Relaxed structures from a DFT study of these cases:
- an O vacancy with added 2 F near the interface of amorphous HfO2 on amorphous InGaZn4O7
- an O vacancy near the interface of amorphous HfO2 on amorphous InGaZn4O7

They can include metastable forms and reference structures, such as a clean host or a free molecule. Learned potentials proposed many of the starting structures, and made any amorphous part.

A periodic cell (F2Ga11Hf40In11O156Zn44), relaxed in r2SCAN:
264
Lattice="11 0 0 0 11 0 0 0 26.5684" pbc="T T T"
O 4.431 8.635 0.065
O 3.069 6.359 0.537
O 10.825 7.061 0.464
In 1.478 2.649 0.822
O 6.847 8.991 0.89
O 1.934 10.126 1.009
Zn 7.415 7.12 1.116
F 9.718 9.684 1.074
Zn 0.213 10.984 1.104
O 6.215 5.579 1.292
Zn 2.851 8.397 1.329
O 5.244 0.018 1.485
Zn 5.773 1.902 1.46
O 1.276 4.587 1.484
In 7.816 10.649 1.654
Zn 4.42 5.956 1.94
Zn 3.343 0.114 2.017
O 10.812 1.677 2.026
O 7.703 1.572 2.347
Zn 10.372 7.658 2.282
O 2.589 1.881 2.442
F 1.4 7.705 2.423
Zn 5.557 9.143 2.44
O 5.255 3.376 2.558
O 8.845 4.171 2.729
Zn 6.871 4.388 2.71
Ga 9.25 2.415 2.827
O 8.518 7.269 2.771
O 4.269 7.824 2.768
Zn 1.478 5.306 3.227
O 7.029 9.96 3.585
Zn 0.947 1.893 3.716
O 3.436 5.5 3.655
In 3.654 3.256 3.793
O 3.932 10.55 3.878
O 0.02 6.342 3.979
O 10.313 9.149 3.958
In 8.937 5.704 4.223
Zn 5.713 0.222 4.37
O 1.657 3.566 4.438
Zn 8.266 8.697 4.425
O 9.919 1.861 4.526
Ga 3.714 7.193 4.465
O 6.963 4.893 4.636
Zn 10.17 10.922 4.742
Ga 0.444 7.924 4.845
O 2.245 8.339 4.844
O 4.945 2.047 5.026
O 1.282 0.347 5.086
Ga 2.756 10.094 5.172
Zn 6.275 3.359 5.507
O 8.187 7.223 5.687
O 5.029 7.435 5.701
Zn 0.846 4.689 5.903
O 9.849 4.902 5.981
Zn 6.446 6.153 6.138
O 8.889 10.416 6.106
Zn 9.476 3.008 6.158
O 6.018 10.862 6.332
O 2.13 5.961 6.521
O 10.992 7.93 6.627
Ga 1.156 1.374 6.656
O 7.685 2.417 6.741
Zn 4.616 1.234 6.78
Zn 5.368 9.015 6.769
Ga 7.663 0.506 6.935
O 0.357 2.973 6.943
O 5.28 4.51 6.903
O 3.462 9.804 6.867
In 9.383 6.581 7.358
Zn 10.147 9.569 7.383
O 2.8 1.27 7.462
Zn 3.607 5.232 7.492
O 0.126 0.262 7.719
Zn 1.76 7.448 7.735
O 7.555 5.538 7.995
In 6.531 3.653 8.435
O 6.32 8.352 8.366
O 5.22 1.995 8.497
Ga 2.655 10.475 8.469
O 7.691 0.262 8.747
Zn 0.616 3.912 8.707
O 10.687 5.621 8.745
O 9.372 8.399 8.784
O 1.489 9.053 8.827
O 3.478 6.88 8.9
O 2.566 4.128 8.963
Zn 3.299 2.35 9.218
Ga 0.228 0.936 9.442
Zn 4.596 8.359 9.458
Zn 5.735 0.544 9.637
In 6.692 6.46 9.644
O 4.185 10.255 9.616
O 10.657 2.604 9.81
In 7.687 9.343 9.819
O 2.019 0.74 9.859
O 5.337 4.87 10.061
In 10.954 8.961 10.317
Zn 8.274 1.352 10.417
O 7.365 3.111 10.406
O 10.095 10.886 10.387
In 3.288 5.492 10.48
Ga 10.268 5.934 10.482
O 8.414 6.123 10.889
O 6.029 8.006 10.877
O 4.071 2.084 11.043
O 0.536 7.124 11.078
O 6.903 10.992 11.102
Zn 5.579 3.326 11.378
O 8.932 8.874 11.515
In 3.32 10.977 11.536
Zn 8.411 4.261 11.629
O 10.411 4.556 11.722
Zn 10.769 2.631 11.77
O 1.577 9.778 11.925
O 2.274 4.587 12.102
O 3.713 6.871 12.137
Zn 2.067 7.942 12.175
O 9.082 1.602 12.294
Zn 9.405 10.633 12.252
Zn 2.744 2.663 12.399
Zn 8.297 7.391 12.555
Ga 5.159 7.949 12.601
O 4.707 9.742 12.6
Zn 6.379 10.778 12.949
O 1.016 1.818 12.969
Zn 0.572 5.439 13.067
O 5.144 4.002 13.17
O 6.549 7.019 13.424
O 3.708 0.943 13.462
O 8.181 4.101 13.557
Zn 3.49 5.126 13.614
Zn 1.046 10.862 13.686
O 6.544 1.614 13.782
O 1.389 7.111 13.782
Ga 8.276 2.27 13.869
O 9.555 6.66 13.871
O 10.214 9.972 13.876
Zn 6.483 5.08 13.972
Zn 10.748 8.12 14.321
O 7.171 9.581 14.278
O 2.955 3.208 14.397
O 10.94 4.262 14.626
Zn 4.082 10.266 14.604
Hf 4.807 2.236 14.674
O 4.527 8.206 14.724
O 2.19 9.723 14.872
Hf 1.141 2.688 14.981
O 9.334 1.523 15.179
Hf 9.286 5.247 15.322
O 3.118 5.755 15.437
Hf 2.586 7.71 15.412
Hf 8.751 10.318 15.368
Hf 6.521 7.836 15.527
O 0.992 0.854 15.606
O 7.274 5.883 15.604
O 4.767 0.686 16.017
O 5.116 3.764 16.036
O 8.481 8.335 16.103
O 8.21 3.746 16.221
O 0.656 7.946 16.15
O 7.534 0.468 16.519
O 10.255 9.992 16.621
O 1.851 3.298 16.805
Hf 1.318 10.269 16.856
O 5.398 6.571 17.003
O 5.889 9.104 17.007
Hf 3.402 4.622 17.111
O 9.828 6.013 17.1
Hf 8.746 2.053 17.22
O 2.906 8.77 17.181
Hf 6.618 4.714 17.365
Hf 10.114 8.019 17.455
Hf 5.854 0.071 17.656
O 10.273 3.5 18.05
O 1.971 0.667 18.095
Hf 4.481 7.927 18.173
O 10.184 1.021 18.28
O 7.267 2.875 18.328
O 2.992 6.222 18.302
Hf 0.932 2.281 18.507
O 4.908 4.274 18.493
O 0.345 9.381 18.642
O 7.707 5.828 18.728
O 8.761 8.67 18.891
O 7.527 0.302 18.98
O 4.723 9.883 18.96
O 5.103 1.487 19.193
O 2.342 3.787 19.204
Hf 9.598 5.101 19.152
O 0.292 6.811 19.271
Hf 9.385 10.598 19.565
O 5.649 7.41 19.8
Hf 4.211 3.217 20.071
Hf 1.863 5.663 20.054
Hf 7.681 7.657 20.24
Hf 7.24 1.995 20.298
O 8.676 3.644 20.372
Hf 1.097 8.778 20.362
O 0.662 1.976 20.511
O 2.778 7.563 20.598
Hf 4.382 10.969 20.563
O 10.975 4.657 20.706
O 2.427 10.289 20.678
O 9.014 1.13 20.823
O 9.012 6.396 20.9
O 5.923 3.414 21.087
O 10.908 10.345 21.051
O 3.371 1.664 21.206
O 3.589 4.975 21.184
O 8.386 9.52 21.265
O 6.201 0.521 21.408
Hf 10.047 2.741 21.548
Hf 4.714 7.369 21.636
Hf 1.608 0.742 21.895
O 4.784 9.433 21.856
O 0.024 7.961 22.016
O 6.75 7.953 22.105
O 1.444 5.913 22.269
Hf 10.249 5.893 22.419
O 5.754 5.875 22.619
Hf 6.699 10.012 22.632
O 7.88 2.529 22.651
O 10.833 1.149 22.949
O 1.73 3.151 22.87
Hf 9.995 9.874 22.88
Hf 6.556 4.053 22.952
Hf 2.93 4.595 23.1
O 1.459 9.738 23.144
O 10.336 3.951 23.183
O 8.295 5.468 23.412
O 3.634 7.426 23.356
Hf 1.607 7.685 23.439
O 8.347 10.873 23.536
O 4.633 3.461 23.586
O 8.908 8.206 23.668
O 2.346 0.955 23.867
Hf 7.117 7.058 24.029
O 5.779 0.629 24.23
O 10.979 6.689 24.401
O 6.159 8.915 24.449
Hf 0.548 2.469 24.481
Hf 7.794 1.501 24.613
O 2.451 5.729 24.728
Hf 4.079 1.884 24.834
O 7.187 3.567 24.949
Zn 9.16 4.149 24.865
O 10.672 9.738 24.926
O 9.562 2.144 25.103
O 5.63 6.103 25.2
Hf 1.832 10.415 25.191
O 2.084 8.337 25.325
Hf 3.959 7.149 25.431
O 2.432 2.99 25.533
Hf 9.858 7.993 25.502
O 3.739 0.035 25.741
O 0.043 4.138 25.727
O 8.149 7.03 25.863
Hf 5.632 10.196 25.981
O 0.806 1.006 26.06
Zn 5.949 4.42 26.249
O 7.367 0.374 26.282
O 5.095 2.643 26.368
Hf 1.14 5.696 26.362

A periodic cell (F2Ga11Hf40In11O156Zn44), relaxed in r2SCAN:
264
Lattice="11 0 0 0 11 0 0 0 26.5684" pbc="T T T"
O 4.379 8.632 0.145
O 0.024 6.994 0.506
O 3.013 6.448 0.614
F 9.478 0.383 0.773
F 9.609 9.019 0.839
In 1.618 2.51 0.865
O 6.804 9.014 0.887
Zn 7.358 7.139 1.093
Zn 0.246 10.919 1.185
O 6.211 5.569 1.307
Zn 5.755 1.837 1.394
Zn 2.842 8.332 1.418
O 1.406 4.468 1.476
O 1.825 9.938 1.522
O 5.161 10.967 1.567
In 7.779 10.671 1.658
Zn 4.446 5.975 1.967
O 0.006 1.768 2.147
Zn 3.323 0.009 2.23
Zn 10.237 7.583 2.182
O 2.718 1.842 2.515
O 5.348 3.331 2.517
Zn 5.527 9.095 2.487
O 7.684 1.54 2.574
O 8.932 4.125 2.694
Zn 6.96 4.328 2.663
Ga 9.32 2.347 2.812
O 8.436 7.189 2.788
O 4.213 7.789 2.85
Zn 1.498 5.147 3.237
O 3.466 5.432 3.628
O 7.02 9.895 3.589
O 0.138 6.481 3.676
Zn 1.042 1.877 3.791
In 3.774 3.239 3.781
O 10.258 9.168 3.875
O 4.016 10.552 4.054
In 9.021 5.658 4.173
Zn 5.823 0.25 4.368
Zn 8.249 8.635 4.381
O 1.769 3.546 4.497
O 9.97 1.86 4.571
O 7.065 4.867 4.612
Ga 3.632 7.062 4.592
O 2.194 8.355 4.584
Zn 10.144 10.925 4.721
Ga 0.401 7.977 4.762
O 5.062 2.061 5.026
O 1.29 0.287 5.112
Ga 2.752 10.024 5.204
Zn 6.413 3.34 5.488
O 8.278 7.182 5.667
O 5.061 7.392 5.699
O 10.058 4.947 5.894
Zn 1.058 4.699 5.962
Zn 9.586 3.045 6.14
Zn 6.519 6.134 6.092
O 8.91 10.39 6.119
O 2.382 6.101 6.294
O 6.027 10.851 6.379
O 0.089 7.942 6.568
Ga 1.193 1.346 6.659
Zn 5.393 8.99 6.733
Zn 4.691 1.299 6.763
O 7.781 2.423 6.761
Ga 7.706 0.499 6.943
O 5.356 4.501 6.877
O 3.313 9.479 6.909
O 0.482 2.994 6.953
In 9.469 6.583 7.335
O 2.871 1.125 7.402
Zn 10.207 9.568 7.377
Zn 3.722 5.302 7.485
Zn 2.001 7.666 7.555
O 0.11 0.301 7.724
O 7.632 5.531 7.973
O 6.36 8.35 8.347
In 6.591 3.657 8.42
O 5.242 2.019 8.501
Ga 2.677 10.46 8.477
Zn 0.657 3.893 8.74
O 10.697 5.577 8.736
O 7.713 0.272 8.758
O 9.412 8.39 8.76
O 1.468 9.09 8.842
O 2.62 4.151 8.89
O 3.512 6.903 8.852
Zn 3.333 2.362 9.205
Zn 4.646 8.368 9.448
Ga 0.247 0.935 9.457
Zn 5.759 0.552 9.63
In 6.74 6.468 9.605
O 4.209 10.26 9.602
O 2.053 0.784 9.835
O 10.679 2.606 9.823
In 7.717 9.349 9.805
O 5.358 4.897 10.03
In 10.959 8.95 10.321
Zn 8.281 1.358 10.431
O 7.378 3.122 10.406
In 3.304 5.516 10.45
O 10.113 10.887 10.399
Ga 10.287 5.926 10.468
O 8.435 6.129 10.877
O 6.06 8.005 10.859
O 4.085 2.105 11.039
O 0.547 7.114 11.079
O 6.914 10.992 11.103
Zn 5.585 3.359 11.364
O 8.947 8.872 11.504
In 3.335 10.992 11.531
Zn 8.418 4.276 11.633
O 10.418 4.56 11.723
Zn 10.765 2.636 11.782
O 1.591 9.797 11.918
O 2.288 4.601 12.068
O 3.72 6.894 12.099
Zn 2.075 7.959 12.173
O 9.083 1.605 12.301
Zn 9.412 10.633 12.256
Zn 2.744 2.675 12.387
Zn 8.304 7.392 12.547
Ga 5.173 7.957 12.577
O 4.717 9.747 12.586
O 1.022 1.822 12.964
Zn 6.384 10.788 12.951
Zn 0.567 5.458 13.064
O 5.141 4.019 13.16
O 6.553 7.032 13.417
O 3.709 0.945 13.457
O 8.175 4.11 13.555
Zn 3.482 5.13 13.605
Zn 1.048 10.868 13.686
O 6.538 1.624 13.784
O 1.394 7.123 13.774
Ga 8.27 2.279 13.872
O 9.554 6.667 13.873
O 10.213 9.975 13.882
Zn 6.477 5.093 13.971
Zn 10.748 8.124 14.333
O 7.172 9.592 14.284
O 2.946 3.216 14.382
O 10.931 4.269 14.621
Zn 4.08 10.269 14.6
Hf 4.8 2.245 14.673
O 4.524 8.216 14.718
O 2.184 9.728 14.873
Hf 1.134 2.694 14.978
O 9.322 1.529 15.184
Hf 9.276 5.255 15.326
O 3.108 5.761 15.428
Hf 2.584 7.72 15.414
Hf 8.751 10.323 15.381
Hf 6.514 7.849 15.529
O 0.985 0.86 15.602
O 7.261 5.895 15.603
O 4.76 0.694 16.014
O 5.094 3.772 16.031
O 8.471 8.345 16.119
O 8.189 3.754 16.215
O 0.65 7.939 16.155
O 7.533 0.465 16.541
O 10.257 9.993 16.632
O 1.832 3.313 16.801
Hf 1.315 10.275 16.863
O 5.378 6.575 17.005
O 5.878 9.108 17.013
Hf 3.381 4.641 17.113
O 9.809 6.019 17.102
Hf 8.728 2.07 17.221
O 2.907 8.78 17.178
Hf 6.599 4.718 17.365
Hf 10.112 8.018 17.474
Hf 5.838 0.077 17.662
O 1.943 0.691 18.092
O 10.242 3.511 18.056
Hf 4.473 7.932 18.181
O 10.148 1.026 18.296
O 7.24 2.866 18.325
O 2.97 6.236 18.315
Hf 0.901 2.3 18.508
O 4.881 4.278 18.489
O 0.36 9.367 18.644
O 7.681 5.812 18.722
O 8.76 8.671 18.925
O 7.483 0.289 19.008
O 4.706 9.891 18.962
O 5.081 1.496 19.198
O 2.302 3.802 19.207
Hf 9.562 5.114 19.167
O 0.241 6.796 19.27
Hf 9.346 10.612 19.577
O 5.631 7.428 19.824
Hf 4.179 3.232 20.071
Hf 1.821 5.67 20.069
Hf 7.196 1.994 20.31
Hf 7.655 7.7 20.297
O 8.639 3.637 20.386
Hf 1.066 8.796 20.39
O 0.607 1.99 20.509
O 2.728 7.564 20.629
O 2.383 10.32 20.622
Hf 4.344 10.981 20.557
O 10.931 4.665 20.731
O 8.965 1.126 20.854
O 8.959 6.399 20.925
O 5.888 3.424 21.09
O 10.853 10.345 21.058
O 3.322 1.682 21.178
O 3.549 4.972 21.194
O 8.338 9.526 21.304
O 6.152 0.525 21.425
Hf 10.001 2.742 21.568
Hf 4.678 7.371 21.66
Hf 1.562 0.751 21.863
O 4.714 9.444 21.868
O 10.964 7.956 22.036
O 6.698 7.98 22.16
O 1.407 5.905 22.29
Hf 10.203 5.886 22.448
O 5.718 5.881 22.64
O 7.816 2.518 22.681
Hf 6.586 10.039 22.702
O 1.66 3.155 22.896
Hf 9.902 9.863 22.884
O 10.806 1.125 22.972
Hf 6.512 4.057 22.964
O 1.493 9.726 23.044
Hf 2.885 4.586 23.111
O 10.273 3.943 23.2
O 8.242 5.463 23.422
O 3.589 7.399 23.361
Hf 1.559 7.68 23.438
O 4.586 3.45 23.583
O 8.265 10.848 23.618
O 8.862 8.204 23.745
O 2.377 0.948 23.791
Hf 7.09 7.061 24.076
O 5.674 0.587 24.204
O 10.982 6.661 24.413
Hf 0.475 2.469 24.519
O 6.054 8.893 24.512
Hf 7.722 1.512 24.658
Hf 4.033 1.87 24.82
O 2.483 5.707 24.777
O 10.707 9.673 24.845
Zn 9.088 4.161 24.893
O 7.12 3.569 24.973
Hf 1.785 10.419 25.027
O 9.499 2.119 25.091
O 5.594 6.121 25.243
O 2.114 8.404 25.284
Hf 3.928 7.187 25.448
O 2.353 3.002 25.515
Hf 9.877 7.96 25.573
O 10.935 4.115 25.734
O 3.627 0.037 25.802
O 8.185 6.934 25.886
Hf 5.518 10.201 26.042
O 0.863 0.935 26.071
Zn 5.874 4.418 26.277
O 7.061 0.577 26.381
O 4.965 2.676 26.371
Hf 1.171 5.549 26.368

A periodic cell (F2Ga11Hf40In11O156Zn44), relaxed in r2SCAN:
264
Lattice="11 0 0 0 11 0 0 0 26.5684" pbc="T T T"
O 4.491 8.626 0.022
O 3.004 6.504 0.578
O 10.938 7.236 0.595
In 1.446 2.742 0.758
O 6.835 9.013 0.912
O 1.958 10.035 0.897
F 9.671 9.679 0.974
Zn 0.187 0.067 1.067
Zn 7.323 7.12 1.091
O 6.123 5.583 1.271
Zn 2.899 8.425 1.265
O 1.348 4.674 1.446
O 5.211 0.018 1.482
Zn 5.759 1.897 1.462
In 7.799 10.665 1.684
O 10.742 1.974 1.811
Zn 4.35 5.945 1.949
Zn 3.28 0.11 1.981
O 7.678 1.596 2.34
Zn 10.162 7.745 2.308
O 2.556 1.894 2.363
Zn 5.511 9.153 2.446
O 5.224 3.371 2.555
Ga 9.231 2.497 2.739
O 8.772 4.242 2.681
Zn 6.809 4.424 2.708
O 4.176 7.844 2.749
O 8.348 7.244 2.777
F 0.447 10.808 2.969
Zn 1.424 5.177 3.259
Zn 0.884 1.806 3.601
O 3.391 5.484 3.648
O 6.963 9.967 3.606
O 0.057 6.447 3.725
In 3.613 3.201 3.761
O 3.87 10.578 3.866
O 10.114 8.967 4.022
In 8.905 5.732 4.189
Zn 5.648 0.226 4.375
O 9.906 1.879 4.43
O 1.621 3.507 4.417
Ga 3.636 7.173 4.468
Zn 8.149 8.725 4.532
O 6.945 4.895 4.637
O 2.142 8.358 4.617
Zn 10.2 10.879 4.636
Ga 0.372 7.88 4.862
O 4.919 2.055 5.031
Ga 2.678 10.085 5.14
O 1.269 0.35 5.201
Zn 6.263 3.358 5.494
O 8.143 7.197 5.725
O 4.987 7.445 5.658
Zn 0.915 4.643 5.932
O 9.92 4.942 5.886
Zn 9.494 3.02 6.039
Zn 6.404 6.154 6.118
O 8.898 10.436 6.06
O 5.987 10.861 6.345
O 2.171 6.002 6.445
O 0.004 7.907 6.648
Ga 1.141 1.373 6.71
O 7.7 2.425 6.703
Zn 4.61 1.26 6.786
Zn 5.308 9.013 6.762
O 3.362 9.696 6.837
Ga 7.662 0.512 6.904
O 5.289 4.529 6.908
O 0.347 2.985 6.954
In 9.379 6.561 7.358
Zn 10.131 9.585 7.366
O 2.808 1.238 7.497
Zn 3.612 5.247 7.492
Zn 1.783 7.467 7.73
O 0.106 0.264 7.771
O 7.587 5.506 8.019
O 6.3 8.331 8.34
In 6.556 3.645 8.424
O 5.228 2.01 8.495
Ga 2.64 10.459 8.461
O 7.687 0.257 8.721
Zn 0.601 3.894 8.733
O 10.687 5.611 8.742
O 9.36 8.403 8.765
O 2.56 4.128 8.943
O 3.463 6.871 8.887
O 1.48 9.045 8.854
Zn 3.298 2.348 9.225
Zn 4.591 8.349 9.45
Ga 0.229 0.925 9.489
Zn 5.738 0.539 9.612
In 6.696 6.45 9.638
O 4.185 10.249 9.589
O 10.653 2.596 9.838
In 7.674 9.338 9.801
O 2.02 0.734 9.882
O 5.336 4.868 10.058
In 10.93 8.952 10.315
Zn 8.279 1.341 10.413
O 7.368 3.101 10.406
O 10.074 10.88 10.409
In 3.291 5.483 10.477
Ga 10.265 5.925 10.482
O 8.413 6.114 10.89
O 6.028 8.003 10.861
O 4.073 2.087 11.041
O 0.523 7.12 11.082
O 6.899 10.988 11.086
Zn 5.583 3.325 11.375
O 8.918 8.864 11.506
In 3.324 10.971 11.53
Zn 8.411 4.251 11.63
O 10.412 4.553 11.726
Zn 10.76 2.628 11.798
O 1.577 9.779 11.933
O 2.279 4.584 12.101
O 3.713 6.876 12.121
Zn 2.065 7.942 12.166
O 9.076 1.594 12.304
Zn 9.388 10.618 12.264
Zn 2.747 2.656 12.401
Zn 8.302 7.381 12.552
Ga 5.161 7.947 12.59
O 4.715 9.741 12.589
Zn 6.384 10.781 12.94
O 1.02 1.815 12.98
Zn 0.575 5.44 13.065
O 5.149 4.004 13.171
O 6.551 7.019 13.417
O 3.72 0.942 13.46
O 8.187 4.099 13.559
Zn 3.49 5.119 13.623
Zn 1.05 10.86 13.687
O 6.546 1.613 13.784
O 1.399 7.109 13.778
Ga 8.278 2.268 13.878
O 9.562 6.659 13.87
O 10.22 9.967 13.879
Zn 6.489 5.079 13.973
Zn 10.757 8.117 14.321
O 7.184 9.585 14.271
O 2.961 3.207 14.395
O 10.948 4.262 14.626
Zn 4.089 10.268 14.6
Hf 4.812 2.239 14.678
O 4.535 8.209 14.716
O 2.198 9.728 14.876
Hf 1.149 2.689 14.989
O 9.345 1.526 15.184
Hf 9.294 5.246 15.322
O 3.124 5.757 15.449
Hf 2.596 7.713 15.406
Hf 8.76 10.318 15.372
Hf 6.532 7.839 15.518
O 0.998 0.857 15.616
O 7.283 5.885 15.601
O 4.772 0.687 16.019
O 5.122 3.766 16.044
O 0.667 7.947 16.148
O 8.489 8.335 16.102
O 8.22 3.746 16.224
O 7.542 0.474 16.516
O 10.263 9.992 16.627
O 1.868 3.303 16.808
Hf 1.33 10.268 16.86
O 5.41 6.57 17.002
O 5.901 9.107 16.998
Hf 3.415 4.632 17.131
O 9.84 6.014 17.098
Hf 8.759 2.053 17.224
O 2.922 8.763 17.179
Hf 6.632 4.716 17.368
Hf 10.125 8.017 17.455
Hf 5.864 0.077 17.654
O 1.988 0.665 18.096
O 10.287 3.502 18.055
Hf 4.502 7.93 18.168
O 10.201 1.02 18.277
O 7.28 2.88 18.331
O 3.014 6.229 18.337
Hf 0.947 2.279 18.504
O 4.926 4.279 18.504
O 0.367 9.368 18.642
O 7.725 5.83 18.732
O 8.778 8.668 18.896
O 7.546 0.308 18.974
O 4.744 9.882 18.958
O 5.118 1.488 19.192
O 2.357 3.791 19.207
Hf 9.618 5.105 19.158
O 0.302 6.797 19.28
Hf 9.399 10.6 19.566
O 5.661 7.414 19.806
Hf 4.226 3.219 20.082
Hf 1.874 5.656 20.082
Hf 7.698 7.657 20.248
Hf 7.257 1.999 20.298
O 8.695 3.646 20.374
Hf 1.107 8.777 20.372
O 0.671 1.972 20.502
Hf 4.4 10.966 20.562
O 10.988 4.66 20.724
O 2.767 7.548 20.662
O 2.444 10.287 20.665
O 9.03 1.133 20.821
O 9.021 6.389 20.916
O 10.921 10.339 21.047
O 5.942 3.416 21.09
O 3.39 1.659 21.201
O 3.587 4.953 21.22
O 8.405 9.522 21.268
O 6.219 0.524 21.402
Hf 10.065 2.744 21.551
Hf 4.743 7.369 21.647
Hf 1.625 0.741 21.887
O 4.805 9.433 21.859
O 0.023 7.942 22.028
O 6.78 7.962 22.117
O 1.443 5.888 22.325
Hf 10.252 5.894 22.44
O 5.801 5.881 22.608
Hf 6.722 10.024 22.636
O 7.904 2.538 22.654
O 1.72 3.115 22.827
O 10.847 1.137 22.945
Hf 10.019 9.877 22.885
Hf 6.575 4.056 22.957
Hf 2.917 4.553 23.132
O 1.472 9.723 23.113
O 10.352 3.947 23.195
O 8.335 5.481 23.439
O 3.659 7.417 23.361
Hf 1.628 7.687 23.427
O 8.373 10.882 23.538
O 4.655 3.461 23.577
O 8.942 8.226 23.716
O 2.378 0.934 23.844
Hf 7.161 7.073 24.044
O 5.814 0.631 24.212
O 6.2 8.925 24.448
Hf 0.56 2.458 24.465
O 0.009 6.728 24.492
Hf 7.817 1.505 24.62
Hf 4.099 1.87 24.815
O 2.499 5.706 24.776
Zn 9.188 4.15 24.89
O 10.71 9.767 24.916
O 7.208 3.569 24.955
O 9.588 2.148 25.11
O 5.664 6.103 25.19
Hf 1.864 10.403 25.188
O 2.122 8.33 25.292
Hf 3.988 7.146 25.41
O 2.451 2.998 25.456
Hf 9.881 8.065 25.572
O 3.774 0.035 25.722
O 0.08 4.165 25.733
O 8.19 7.049 25.898
O 0.859 1.004 26.04
Hf 5.659 10.207 25.979
Zn 5.943 4.405 26.238
O 7.384 0.384 26.29
Hf 1.131 5.786 26.349
O 5.098 2.634 26.357
